Relaxed point defects in Hf5ZrN6 (C2/m)

Each is one defect in a periodic cell, named by the atoms that it adds and removes. Nearby atoms may have rearranged, and its site needn't be the most stable one. Unless it was free, the lattice is the bulk crystal's, which may come from another functional.

Hg in place of one Zr atom (Hf30HgN36Zr5), relaxed in r2SCAN:
72
Lattice="0 9.6217 0 8.3328 -4.8108 -0.0039 3.697 0 -10.4764" pbc="T T T"
Hf 6.479 -1.58 -10.47
Hf 3.714 0.002 -10.461
Hf 6.479 1.583 -10.47
N 10.134 -1.687 -9.233
N 7.448 0.002 -9.173
N 4.604 1.651 -9.186
N 10.134 1.691 -9.233
N 7.39 3.19 -9.202
N 4.728 4.813 -9.231
N 10.205 4.813 -9.2
N 7.39 6.436 -9.202
N 4.604 7.975 -9.186
Hf 8.314 -1.614 -7.862
Zr 5.554 0.002 -7.868
Hf 2.776 1.58 -7.856
Hf 8.314 1.618 -7.862
Hf 5.571 3.196 -7.854
Hg 2.777 4.813 -7.856
Hf 5.571 6.429 -7.854
Hf 2.776 8.046 -7.856
Zr 8.332 4.813 -7.848
N 9.281 -3.16 -6.53
N 6.496 -1.621 -6.514
N 3.68 0.002 -6.516
N 9.158 0.002 -6.486
N 6.496 1.625 -6.514
N 3.751 3.124 -6.483
N 9.281 3.164 -6.53
N 6.437 4.813 -6.543
N 3.751 6.502 -6.482
Hf 10.171 4.813 -5.255
Hf 4.648 -1.557 -5.202
Hf 7.368 0.002 -5.203
Hf 4.648 1.561 -5.202
Hf 1.85 3.211 -5.218
Hf 7.407 3.231 -5.246
Hf 4.645 4.813 -5.233
Hf 1.85 6.414 -5.218
Hf 7.407 6.394 -5.246
N 8.317 -1.629 -3.961
N 2.763 1.625 -3.957
N 8.317 1.633 -3.961
N 5.539 3.174 -3.953
N 2.806 4.813 -3.962
N 5.539 6.451 -3.954
N 2.763 8 -3.957
N 5.582 0.002 -3.901
N 8.374 4.813 -3.943
Hf 6.491 -1.591 -2.614
Zr 3.703 0.002 -2.608
Hf 0.928 1.61 -2.618
Hf 6.491 1.595 -2.614
Hf 3.698 3.22 -2.626
Zr 0.928 4.813 -2.618
Zr 6.485 4.813 -2.631
Hf 3.698 6.406 -2.626
Hf 0.928 8.016 -2.618
N 7.425 -3.186 -1.282
N 4.649 -1.636 -1.286
N 1.815 0.002 -1.296
N 7.382 0.002 -1.278
N 4.649 1.64 -1.286
N 1.871 3.181 -1.278
N 7.425 3.19 -1.282
N 4.606 4.813 -1.338
N 1.871 6.444 -1.278
Hf 8.338 -1.599 -0.022
Hf 5.544 0.002 -0.007
Hf 5.54 3.253 -0.038
Hf 2.82 4.813 -0.038
Hf 0.006 6.414 -0.018
Hf 5.54 6.372 -0.038
